Relaxed structures from a DFT study of these cases:
- interstitial O in Au (Fm-3m)
- off-center O on Au's site in Au (Fm-3m)

They can include metastable forms and reference structures, such as a clean host or a free molecule. Learned potentials proposed many of the starting structures, and made any amorphous part.

A periodic cell (216 Au and 1 O atoms), relaxed in r2SCAN:
217
Lattice="0 12.3734 12.3734 12.3734 0 12.3734 12.3734 12.3734 0" pbc="T T T"
Au 6.207 6.207 0.008
Au 8.228 8.228 0.008
O 1.031 1.031 1.031
Au 6.2 4.126 2.073
Au 4.126 6.2 2.073
Au 8.253 6.183 2.073
Au 10.309 8.236 2.073
Au 6.183 8.253 2.073
Au 8.236 10.309 2.073
Au 6.2 2.073 4.126
Au 4.115 4.115 4.115
Au 2.073 6.2 4.126
Au 6.185 6.185 4.129
Au 12.362 8.236 4.126
Au 8.251 8.251 4.129
Au 10.321 10.321 4.115
Au 8.236 12.362 4.126
Au 12.376 12.376 4.129
Au 14.433 14.433 4.129
Au 6.207 0.008 6.207
Au 4.126 2.073 6.2
Au 8.253 2.073 6.183
Au 2.073 4.126 6.2
Au 6.185 4.129 6.185
Au 0.008 6.207 6.207
Au 4.129 6.185 6.185
Au 8.248 6.187 6.187
Au 12.362 6.183 6.183
Au 6.187 8.248 6.187
Au 14.428 8.228 6.207
Au 2.073 8.253 6.183
Au 10.307 8.251 6.185
Au 8.251 10.307 6.185
Au 12.362 10.309 6.2
Au 16.511 10.298 6.213
Au 6.183 12.362 6.183
Au 10.309 12.362 6.2
Au 14.438 12.371 6.187
Au 8.228 14.428 6.207
Au 12.371 14.438 6.187
Au 10.298 16.511 6.213
Au 8.228 0.008 8.228
Au 10.309 2.073 8.236
Au 12.362 4.126 8.236
Au 6.187 6.187 8.248
Au 14.428 6.207 8.228
Au 0.008 8.228 8.228
Au 8.248 8.248 8.248
Au 2.073 10.309 8.236
Au 4.126 12.362 8.236
Au 6.207 14.428 8.228
Au 6.183 2.073 8.253
Au 8.251 4.129 8.251
Au 2.073 6.183 8.253
Au 10.307 6.185 8.251
Au 4.129 8.251 8.251
Au 12.362 8.253 8.253
Au 16.498 8.253 8.253
Au 6.185 10.307 8.251
Au 10.31 10.31 8.254
Au 14.431 10.314 8.254
Au 18.556 10.311 8.253
Au 8.253 12.362 8.253
Au 12.375 12.375 8.251
Au 16.495 12.378 8.254
Au 10.314 14.431 8.254
Au 14.434 14.434 8.251
Au 8.253 16.498 8.253
Au 12.378 16.495 8.254
Au 16.499 16.499 8.254
Au 10.311 18.556 8.253
Au 8.236 2.073 10.309
Au 10.321 4.115 10.321
Au 8.251 6.185 10.307
Au 12.362 6.2 10.309
Au 16.511 6.213 10.298
Au 2.073 8.236 10.309
Au 6.185 8.251 10.307
Au 10.31 8.254 10.31
Au 14.431 8.254 10.314
Au 18.556 8.253 10.311
Au 4.115 10.321 10.321
Au 8.254 10.31 10.31
Au 12.374 10.315 10.315
Au 16.494 10.315 10.315
Au 20.596 10.298 10.298
Au 6.2 12.362 10.309
Au 10.315 12.374 10.315
Au 14.434 12.375 10.314
Au 18.555 12.378 10.314
Au 8.254 14.431 10.314
Au 12.375 14.434 10.314
Au 16.494 14.435 10.315
Au 6.213 16.511 10.298
Au 10.315 16.494 10.315
Au 14.435 16.494 10.315
Au 18.555 16.499 10.31
Au 8.253 18.556 10.311
Au 12.378 18.555 10.314
Au 16.499 18.555 10.31
Au 10.298 20.596 10.298
Au 8.236 4.126 12.362
Au 12.376 4.129 12.376
Au 6.183 6.183 12.362
Au 10.309 6.2 12.362
Au 14.438 6.187 12.371
Au 4.126 8.236 12.362
Au 8.253 8.253 12.362
Au 12.375 8.251 12.375
Au 16.495 8.254 12.378
Au 6.2 10.309 12.362
Au 10.315 10.315 12.374
Au 14.434 10.314 12.375
Au 18.555 10.314 12.378
Au 4.129 12.376 12.376
Au 8.251 12.375 12.375
Au 12.375 12.375 12.375
Au 16.496 12.375 12.375
Au 20.622 12.371 12.371
Au 6.187 14.438 12.371
Au 10.314 14.434 12.375
Au 14.434 14.434 12.375
Au 18.558 14.434 12.375
Au 22.68 14.433 12.376
Au 8.254 16.495 12.378
Au 12.375 16.496 12.375
Au 16.494 16.494 12.374
Au 10.314 18.555 12.378
Au 14.434 18.558 12.375
Au 12.371 20.622 12.371
Au 14.433 22.68 12.376
Au 14.433 4.129 14.433
Au 8.228 6.207 14.428
Au 12.371 6.187 14.438
Au 6.207 8.228 14.428
Au 10.314 8.254 14.431
Au 14.434 8.251 14.434
Au 8.254 10.314 14.431
Au 12.375 10.314 14.434
Au 16.494 10.315 14.435
Au 6.187 12.371 14.438
Au 10.314 12.375 14.434
Au 14.434 12.375 14.434
Au 18.558 12.375 14.434
Au 22.68 12.376 14.433
Au 4.129 14.433 14.433
Au 8.251 14.434 14.434
Au 12.375 14.434 14.434
Au 16.496 14.434 14.434
Au 20.622 14.438 14.438
Au 10.315 16.494 14.435
Au 14.434 16.496 14.434
Au 18.555 16.495 14.431
Au 22.602 16.581 14.443
Au 12.375 18.558 14.434
Au 16.495 18.555 14.431
Au 14.438 20.622 14.438
Au 16.581 22.602 14.443
Au 12.376 22.68 14.433
Au 24.54 14.643 14.643
Au 14.643 24.54 14.643
Au 10.298 6.213 16.511
Au 8.253 8.253 16.498
Au 12.378 8.254 16.495
Au 16.499 8.254 16.499
Au 6.213 10.298 16.511
Au 10.315 10.315 16.494
Au 14.435 10.315 16.494
Au 18.555 10.31 16.499
Au 8.254 12.378 16.495
Au 12.375 12.375 16.496
Au 16.494 12.374 16.494
Au 10.315 14.435 16.494
Au 14.434 14.434 16.496
Au 18.555 14.431 16.495
Au 8.254 16.499 16.499
Au 12.374 16.494 16.494
Au 16.494 16.494 16.494
Au 20.596 16.511 16.511
Au 10.31 18.555 16.499
Au 14.431 18.555 16.495
Au 18.556 18.556 16.498
Au 16.511 20.596 16.511
Au 22.602 14.443 16.581
Au 24.74 16.581 16.581
Au 14.443 22.602 16.581
Au 16.581 24.74 16.581
Au 10.311 8.253 18.556
Au 8.253 10.311 18.556
Au 12.378 10.314 18.555
Au 16.499 10.31 18.555
Au 10.314 12.378 18.555
Au 14.434 12.375 18.558
Au 12.375 14.434 18.558
Au 16.495 14.431 18.555
Au 10.31 16.499 18.555
Au 14.431 16.495 18.555
Au 18.556 16.498 18.556
Au 16.498 18.556 18.556
Au 20.619 18.564 18.564
Au 18.564 20.619 18.564
Au 10.298 10.298 20.596
Au 12.371 12.371 20.622
Au 14.438 14.438 20.622
Au 16.511 16.511 20.596
Au 18.564 18.564 20.619
Au 20.619 20.619 20.619
Au 16.581 14.443 22.602
Au 14.443 16.581 22.602
Au 24.74 22.602 22.602
Au 22.602 24.74 22.602
Au 14.433 12.376 22.68
Au 12.376 14.433 22.68
Au 14.643 14.643 24.54
Au 24.54 24.54 24.54
Au 16.581 16.581 24.74
Au 22.602 22.602 24.74

A periodic cell (215 Au and 1 O atoms), relaxed in r2SCAN:
216
Lattice="0 12.3734 12.3734 12.3734 0 12.3734 12.3734 12.3734 0" pbc="T T T"
Au 6.18 6.18 0.002
Au 8.249 8.249 0.003
Au 10.37 10.37 0.016
O 0.756 0.756 0.756
Au 8.249 6.188 2.06
Au 6.188 8.249 2.06
Au 10.311 8.258 2.055
Au 8.258 10.311 2.055
Au 4.102 4.102 4.102
Au 6.176 6.176 4.115
Au 8.247 8.247 4.119
Au 12.367 8.236 4.13
Au 10.315 10.315 4.115
Au 8.236 12.367 4.13
Au 12.361 12.361 4.127
Au 14.413 14.413 4.101
Au 6.18 0.002 6.18
Au 8.249 2.06 6.188
Au 6.176 4.115 6.176
Au 0.002 6.18 6.18
Au 4.115 6.176 6.176
Au 8.24 6.178 6.178
Au 12.366 6.184 6.184
Au 2.06 8.249 6.188
Au 6.178 8.24 6.178
Au 10.302 8.245 6.181
Au 14.438 8.24 6.199
Au 8.245 10.302 6.181
Au 12.365 10.304 6.196
Au 16.511 10.305 6.205
Au 6.184 12.366 6.184
Au 10.304 12.365 6.196
Au 14.431 12.368 6.185
Au 8.24 14.438 6.199
Au 12.368 14.431 6.185
Au 16.49 14.431 6.18
Au 10.305 16.511 6.205
Au 14.431 16.49 6.18
Au 8.249 0.003 8.249
Au 6.188 2.06 8.249
Au 8.247 4.119 8.247
Au 12.367 4.13 8.236
Au 2.06 6.188 8.249
Au 6.178 6.178 8.24
Au 10.302 6.181 8.245
Au 14.438 6.199 8.24
Au 0.003 8.249 8.249
Au 4.119 8.247 8.247
Au 8.242 8.242 8.242
Au 12.366 8.249 8.249
Au 6.181 10.302 8.245
Au 4.13 12.367 8.236
Au 8.249 12.366 8.249
Au 16.498 12.375 8.25
Au 6.199 14.438 8.24
Au 14.433 14.433 8.245
Au 12.375 16.498 8.25
Au 16.493 16.493 8.243
Au 10.311 2.055 8.258
Au 16.509 8.257 8.257
Au 2.055 10.311 8.258
Au 10.307 10.307 8.25
Au 14.435 10.312 8.253
Au 18.577 10.321 8.264
Au 12.372 12.372 8.252
Au 10.312 14.435 8.253
Au 8.257 16.509 8.257
Au 10.321 18.577 8.264
Au 8.258 2.055 10.311
Au 10.315 4.115 10.315
Au 8.245 6.181 10.302
Au 12.365 6.196 10.304
Au 16.511 6.205 10.305
Au 6.181 8.245 10.302
Au 2.055 8.258 10.311
Au 10.307 8.25 10.307
Au 14.435 8.253 10.312
Au 18.577 8.264 10.321
Au 4.115 10.315 10.315
Au 8.25 10.307 10.307
Au 12.373 10.313 10.313
Au 16.501 10.315 10.315
Au 20.655 10.333 10.333
Au 6.196 12.365 10.304
Au 10.313 12.373 10.313
Au 14.436 12.375 10.313
Au 18.565 12.376 10.316
Au 8.253 14.435 10.312
Au 12.375 14.436 10.313
Au 16.496 14.434 10.31
Au 6.205 16.511 10.305
Au 10.315 16.501 10.315
Au 14.434 16.496 10.31
Au 18.557 16.492 10.306
Au 8.264 18.577 10.321
Au 12.376 18.565 10.316
Au 16.492 18.557 10.306
Au 10.333 20.655 10.333
Au 10.37 0.016 10.37
Au 0.016 10.37 10.37
Au 8.236 4.13 12.367
Au 12.361 4.127 12.361
Au 6.184 6.184 12.366
Au 10.304 6.196 12.365
Au 14.431 6.185 12.368
Au 4.13 8.236 12.367
Au 8.249 8.249 12.366
Au 16.498 8.25 12.375
Au 12.372 8.252 12.372
Au 6.196 10.304 12.365
Au 10.313 10.313 12.373
Au 14.436 10.313 12.375
Au 18.565 10.316 12.376
Au 4.127 12.361 12.361
Au 8.252 12.372 12.372
Au 12.375 12.375 12.375
Au 16.498 12.375 12.375
Au 20.639 12.377 12.377
Au 6.185 14.431 12.368
Au 10.313 14.436 12.375
Au 14.436 14.436 12.374
Au 18.563 14.434 12.374
Au 22.691 14.414 12.367
Au 8.25 16.498 12.375
Au 12.375 16.498 12.375
Au 16.496 16.496 12.372
Au 10.316 18.565 12.376
Au 14.434 18.563 12.374
Au 12.377 20.639 12.377
Au 14.414 22.691 12.367
Au 14.413 4.101 14.413
Au 8.24 6.199 14.438
Au 12.368 6.185 14.431
Au 16.49 6.18 14.431
Au 6.199 8.24 14.438
Au 14.433 8.245 14.433
Au 10.312 8.253 14.435
Au 8.253 10.312 14.435
Au 12.375 10.313 14.436
Au 16.496 10.31 14.434
Au 6.185 12.368 14.431
Au 10.313 12.375 14.436
Au 14.436 12.374 14.436
Au 18.563 12.374 14.434
Au 22.691 12.367 14.414
Au 4.101 14.413 14.413
Au 8.245 14.433 14.433
Au 12.374 14.436 14.436
Au 16.498 14.435 14.435
Au 20.626 14.438 14.438
Au 6.18 16.49 14.431
Au 10.31 16.496 14.434
Au 14.435 16.498 14.435
Au 18.558 16.498 14.436
Au 22.636 16.54 14.434
Au 12.374 18.563 14.434
Au 16.498 18.558 14.436
Au 14.438 20.626 14.438
Au 16.54 22.636 14.434
Au 12.367 22.691 14.414
Au 24.598 14.514 14.514
Au 14.514 24.598 14.514
Au 10.305 6.205 16.511
Au 14.431 6.18 16.49
Au 12.375 8.25 16.498
Au 16.493 8.243 16.493
Au 8.257 8.257 16.509
Au 6.205 10.305 16.511
Au 10.315 10.315 16.501
Au 14.434 10.31 16.496
Au 18.557 10.306 16.492
Au 8.25 12.375 16.498
Au 12.375 12.375 16.498
Au 16.496 12.372 16.496
Au 6.18 14.431 16.49
Au 10.31 14.434 16.496
Au 14.435 14.435 16.498
Au 18.558 14.436 16.498
Au 22.636 14.434 16.54
Au 8.243 16.493 16.493
Au 12.372 16.496 16.496
Au 16.499 16.499 16.499
Au 20.61 16.51 16.51
Au 24.727 16.503 16.503
Au 10.306 18.557 16.492
Au 14.436 18.558 16.498
Au 18.563 18.563 16.504
Au 16.51 20.61 16.51
Au 14.434 22.636 16.54
Au 16.503 24.727 16.503
Au 10.321 8.264 18.577
Au 8.264 10.321 18.577
Au 12.376 10.316 18.565
Au 16.492 10.306 18.557
Au 10.316 12.376 18.565
Au 14.434 12.374 18.563
Au 12.374 14.434 18.563
Au 16.498 14.436 18.558
Au 10.306 16.492 18.557
Au 14.436 16.498 18.558
Au 18.563 16.504 18.563
Au 16.504 18.563 18.563
Au 20.629 18.574 18.574
Au 18.574 20.629 18.574
Au 12.377 12.377 20.639
Au 14.438 14.438 20.626
Au 16.51 16.51 20.61
Au 18.574 18.574 20.629
Au 20.641 20.641 20.641
Au 10.333 10.333 20.655
Au 16.54 14.434 22.636
Au 14.434 16.54 22.636
Au 14.414 12.367 22.691
Au 12.367 14.414 22.691
Au 14.514 14.514 24.598
Au 16.503 16.503 24.727
